Relaxed structures from a DFT study of AlH(CH3) adsorbed on Al-terminated RuAl(100)

They can include metastable forms and reference structures, such as a clean host or a free molecule. Learned potentials proposed many of the starting structures, and made any amorphous part.

A slab (Al49CH4Ru36), relaxed in rev-vdW-DF2 with the first 48 atoms held:
90
Lattice="10.7907 0 0 -4.1503 9.9606 0 0 0 27.5" pbc="T T F"
Al 0 0 6
Al 4.15 0.83 6
Al 8.3 1.66 6
Al 1.66 2.49 6
Al 5.81 3.32 6
Al -0.83 4.15 6
Al 3.32 4.98 6
Al 7.471 5.81 6
Al 0.83 6.64 6
Al 4.98 7.471 6
Al -1.66 8.3 6
Al 2.49 9.131 6
Ru 2.075 0.415 7.496
Ru 6.225 1.245 7.496
Ru -0.415 2.075 7.496
Ru 3.735 2.905 7.496
Ru 7.886 3.735 7.496
Ru 1.245 4.565 7.496
Ru 5.395 5.395 7.496
Ru -1.245 6.225 7.496
Ru 2.905 7.056 7.496
Ru 7.055 7.886 7.496
Ru 0.415 8.716 7.496
Ru 4.565 9.546 7.496
Al 0 0 8.993
Al 4.15 0.83 8.993
Al 8.3 1.66 8.993
Al 1.66 2.49 8.993
Al 5.81 3.32 8.993
Al -0.83 4.15 8.993
Al 3.32 4.98 8.993
Al 7.471 5.81 8.993
Al 0.83 6.64 8.993
Al 4.98 7.471 8.993
Al -1.66 8.3 8.993
Al 2.49 9.131 8.993
Ru 2.075 0.415 10.489
Ru 6.225 1.245 10.489
Ru -0.415 2.075 10.489
Ru 3.735 2.905 10.489
Ru 7.886 3.735 10.489
Ru 1.245 4.565 10.489
Ru 5.395 5.395 10.489
Ru -1.245 6.225 10.489
Ru 2.905 7.056 10.489
Ru 7.055 7.886 10.489
Ru 0.415 8.716 10.489
Ru 4.565 9.546 10.489
Al -0.002 0.024 11.961
Al 4.147 0.821 11.971
Al 8.303 1.671 11.973
Al 1.661 2.486 11.974
Al 5.819 3.321 11.969
Al -0.836 4.162 11.993
Al 3.315 4.974 11.968
Al 7.495 5.805 11.979
Al 0.82 6.637 11.992
Al 4.969 7.468 11.954
Al -1.647 8.283 11.987
Al 2.479 9.128 11.969
Ru 2.074 0.4 13.536
Ru 6.223 1.244 13.513
Ru -0.416 2.087 13.543
Ru 3.748 2.894 13.528
Ru 7.897 3.75 13.549
Ru 1.238 4.561 13.523
Ru 5.395 5.396 13.512
Ru 2.914 7.055 13.52
Ru 7.047 7.9 13.457
Ru 0.398 8.697 13.533
Ru 4.559 9.547 13.517
Ru -1.219 6.214 13.622
Al 4.156 0.804 14.795
Al 8.293 1.663 14.787
Al 1.667 2.495 14.782
Al 5.826 3.323 14.792
Al 3.312 4.973 14.777
Al 7.428 5.862 14.811
Al 4.996 7.476 14.776
Al 2.472 9.126 14.782
Al 6.633 9.955 14.783
Al -0.816 4.124 14.927
Al 0.922 6.643 14.903
Al -1.719 8.313 14.904
Al -1.138 6.28 16.534
H 0.577 6.622 16.628
H -0.606 3.317 16.902
C -0.957 4.312 17.266
H 8.866 4.102 17.746
H -0.213 4.55 18.047

A slab (Al49CH4Ru36), relaxed in rev-vdW-DF2 with the first 48 atoms held:
90
Lattice="10.7907 0 0 -4.1503 9.9606 0 0 0 27.5" pbc="T T F"
Al 0 0 6
Al 4.15 0.83 6
Al 8.3 1.66 6
Al 1.66 2.49 6
Al 5.81 3.32 6
Al -0.83 4.15 6
Al 3.32 4.98 6
Al 7.471 5.81 6
Al 0.83 6.64 6
Al 4.98 7.471 6
Al -1.66 8.3 6
Al 2.49 9.131 6
Ru 2.075 0.415 7.496
Ru 6.225 1.245 7.496
Ru -0.415 2.075 7.496
Ru 3.735 2.905 7.496
Ru 7.886 3.735 7.496
Ru 1.245 4.565 7.496
Ru 5.395 5.395 7.496
Ru -1.245 6.225 7.496
Ru 2.905 7.056 7.496
Ru 7.055 7.886 7.496
Ru 0.415 8.716 7.496
Ru 4.565 9.546 7.496
Al 0 0 8.993
Al 4.15 0.83 8.993
Al 8.3 1.66 8.993
Al 1.66 2.49 8.993
Al 5.81 3.32 8.993
Al -0.83 4.15 8.993
Al 3.32 4.98 8.993
Al 7.471 5.81 8.993
Al 0.83 6.64 8.993
Al 4.98 7.471 8.993
Al -1.66 8.3 8.993
Al 2.49 9.131 8.993
Ru 2.075 0.415 10.489
Ru 6.225 1.245 10.489
Ru -0.415 2.075 10.489
Ru 3.735 2.905 10.489
Ru 7.886 3.735 10.489
Ru 1.245 4.565 10.489
Ru 5.395 5.395 10.489
Ru -1.245 6.225 10.489
Ru 2.905 7.056 10.489
Ru 7.055 7.886 10.489
Ru 0.415 8.716 10.489
Ru 4.565 9.546 10.489
Al 4.138 0.826 11.948
Al -0.009 0.025 11.98
Al 8.326 1.665 11.99
Al 1.634 2.492 11.99
Al 5.829 3.328 11.953
Al -0.821 4.128 12.001
Al 3.314 4.982 11.96
Al 7.472 5.8 11.954
Al 0.828 6.641 11.96
Al 4.978 7.466 11.955
Al -1.657 8.302 11.954
Al 2.49 9.127 11.955
Ru 2.06 0.422 13.502
Ru 6.2 1.24 13.495
Ru 3.764 2.91 13.495
Ru 7.916 3.732 13.514
Ru 1.227 4.562 13.524
Ru 5.394 5.391 13.531
Ru -1.249 6.24 13.523
Ru 2.907 7.058 13.512
Ru 7.057 7.865 13.494
Ru 0.413 8.726 13.523
Ru 4.567 9.549 13.51
Ru -0.416 2.084 13.962
Al 4.129 0.825 14.779
Al 8.141 1.628 14.839
Al 1.82 2.528 14.837
Al 5.843 3.327 14.774
Al 3.304 4.984 14.772
Al 7.462 5.798 14.777
Al 0.841 6.652 14.776
Al 4.974 7.471 14.778
Al -1.659 8.313 14.774
Al 2.492 9.125 14.778
Al 6.665 9.815 14.812
Al -0.865 4.35 14.96
Al -0.46 2.299 16.446
H -0.805 4.012 16.699
H -0.056 0.426 18.194
C -0.277 1.504 18.241
H 9.586 1.632 18.822
H 0.536 1.991 18.802

A slab (Al49CH4Ru36), relaxed in rev-vdW-DF2 with the first 48 atoms held:
90
Lattice="10.7907 0 0 -4.1503 9.9606 0 0 0 27.5" pbc="T T F"
Al 0 0 6
Al 4.15 0.83 6
Al 8.3 1.66 6
Al 1.66 2.49 6
Al 5.81 3.32 6
Al -0.83 4.15 6
Al 3.32 4.98 6
Al 7.471 5.81 6
Al 0.83 6.64 6
Al 4.98 7.471 6
Al -1.66 8.3 6
Al 2.49 9.131 6
Ru 2.075 0.415 7.496
Ru 6.225 1.245 7.496
Ru -0.415 2.075 7.496
Ru 3.735 2.905 7.496
Ru 7.886 3.735 7.496
Ru 1.245 4.565 7.496
Ru 5.395 5.395 7.496
Ru -1.245 6.225 7.496
Ru 2.905 7.056 7.496
Ru 7.055 7.886 7.496
Ru 0.415 8.716 7.496
Ru 4.565 9.546 7.496
Al 0 0 8.993
Al 4.15 0.83 8.993
Al 8.3 1.66 8.993
Al 1.66 2.49 8.993
Al 5.81 3.32 8.993
Al -0.83 4.15 8.993
Al 3.32 4.98 8.993
Al 7.471 5.81 8.993
Al 0.83 6.64 8.993
Al 4.98 7.471 8.993
Al -1.66 8.3 8.993
Al 2.49 9.131 8.993
Ru 2.075 0.415 10.489
Ru 6.225 1.245 10.489
Ru -0.415 2.075 10.489
Ru 3.735 2.905 10.489
Ru 7.886 3.735 10.489
Ru 1.245 4.565 10.489
Ru 5.395 5.395 10.489
Ru -1.245 6.225 10.489
Ru 2.905 7.056 10.489
Ru 7.055 7.886 10.489
Ru 0.415 8.716 10.489
Ru 4.565 9.546 10.489
Al -0.842 4.146 11.948
Al 10.789 0.001 11.96
Al 4.148 0.825 11.955
Al 8.304 1.662 11.954
Al 1.66 2.487 11.955
Al 5.801 3.345 11.98
Al 3.346 4.986 11.99
Al 7.444 5.812 11.99
Al 0.849 6.649 11.953
Al 4.989 7.448 12.001
Al -1.667 8.303 11.96
Al 2.492 9.12 11.954
Ru 2.077 0.417 13.512
Ru 6.227 1.224 13.494
Ru -0.417 2.085 13.523
Ru 3.737 2.909 13.51
Ru 7.87 3.742 13.502
Ru 1.22 4.561 13.496
Ru -1.216 6.23 13.495
Ru 2.936 7.053 13.514
Ru 7.037 7.882 13.524
Ru 0.414 8.712 13.531
Ru 4.562 9.56 13.523
Ru 5.395 5.405 13.963
Al 0.011 0.012 14.776
Al 4.144 0.83 14.778
Al 8.302 1.673 14.774
Al 1.662 2.484 14.778
Al 5.835 3.175 14.812
Al -0.851 4.145 14.779
Al 3.161 4.948 14.839
Al 7.631 5.848 14.837
Al 0.862 6.648 14.774
Al -1.676 8.304 14.772
Al 2.482 9.118 14.777
Al 4.945 7.671 14.96
Al 5.35 5.62 16.447
H 5.004 7.334 16.699
H 5.769 3.755 18.199
C 5.533 4.83 18.244
H 4.601 4.947 18.819
H 6.337 5.328 18.808

A slab (Al49CH4Ru36), relaxed in rev-vdW-DF2 with the first 48 atoms held:
90
Lattice="10.7907 0 0 -4.1503 9.9606 0 0 0 27.5" pbc="T T F"
Al 0 0 6
Al 4.15 0.83 6
Al 8.3 1.66 6
Al 1.66 2.49 6
Al 5.81 3.32 6
Al -0.83 4.15 6
Al 3.32 4.98 6
Al 7.471 5.81 6
Al 0.83 6.64 6
Al 4.98 7.471 6
Al -1.66 8.3 6
Al 2.49 9.131 6
Ru 2.075 0.415 7.496
Ru 6.225 1.245 7.496
Ru -0.415 2.075 7.496
Ru 3.735 2.905 7.496
Ru 7.886 3.735 7.496
Ru 1.245 4.565 7.496
Ru 5.395 5.395 7.496
Ru -1.245 6.225 7.496
Ru 2.905 7.056 7.496
Ru 7.055 7.886 7.496
Ru 0.415 8.716 7.496
Ru 4.565 9.546 7.496
Al 0 0 8.993
Al 4.15 0.83 8.993
Al 8.3 1.66 8.993
Al 1.66 2.49 8.993
Al 5.81 3.32 8.993
Al -0.83 4.15 8.993
Al 3.32 4.98 8.993
Al 7.471 5.81 8.993
Al 0.83 6.64 8.993
Al 4.98 7.471 8.993
Al -1.66 8.3 8.993
Al 2.49 9.131 8.993
Ru 2.075 0.415 10.489
Ru 6.225 1.245 10.489
Ru -0.415 2.075 10.489
Ru 3.735 2.905 10.489
Ru 7.886 3.735 10.489
Ru 1.245 4.565 10.489
Ru 5.395 5.395 10.489
Ru -1.245 6.225 10.489
Ru 2.905 7.056 10.489
Ru 7.055 7.886 10.489
Ru 0.415 8.716 10.489
Ru 4.565 9.546 10.489
Al 0.012 0.004 11.948
Al 4.159 0.805 11.98
Al 8.301 1.663 11.955
Al 1.657 2.489 11.954
Al 5.812 3.325 11.955
Al -0.828 4.149 11.96
Al 3.319 4.991 11.954
Al 7.477 5.808 11.96
Al 0.821 6.663 12.001
Al 4.962 7.462 11.953
Al -1.634 8.299 11.99
Al 2.464 9.125 11.99
Ru 2.09 0.408 13.502
Ru 6.224 1.242 13.51
Ru -0.413 2.065 13.523
Ru 3.734 2.926 13.494
Ru 7.884 3.733 13.512
Ru 1.249 4.551 13.523
Ru 5.397 5.399 13.531
Ru -1.227 6.229 13.524
Ru 2.875 7.058 13.514
Ru 7.027 7.881 13.495
Ru 4.591 9.55 13.495
Ru 0.416 8.706 13.962
Al 0.021 0.005 14.779
Al 4.126 0.976 14.812
Al 8.299 1.666 14.778
Al 1.659 2.477 14.774
Al 5.817 3.32 14.778
Al -0.841 4.138 14.776
Al 3.329 4.993 14.777
Al 7.486 5.807 14.772
Al 4.948 7.463 14.774
Al -1.821 8.262 14.837
Al 2.649 9.163 14.839
Al 0.865 6.441 14.961
Al 0.459 8.492 16.446
H 0.806 6.779 16.699
H 4.177 0.397 18.194
C 0.28 9.287 18.242
H -0.51 8.779 18.816
H 1.219 9.188 18.808
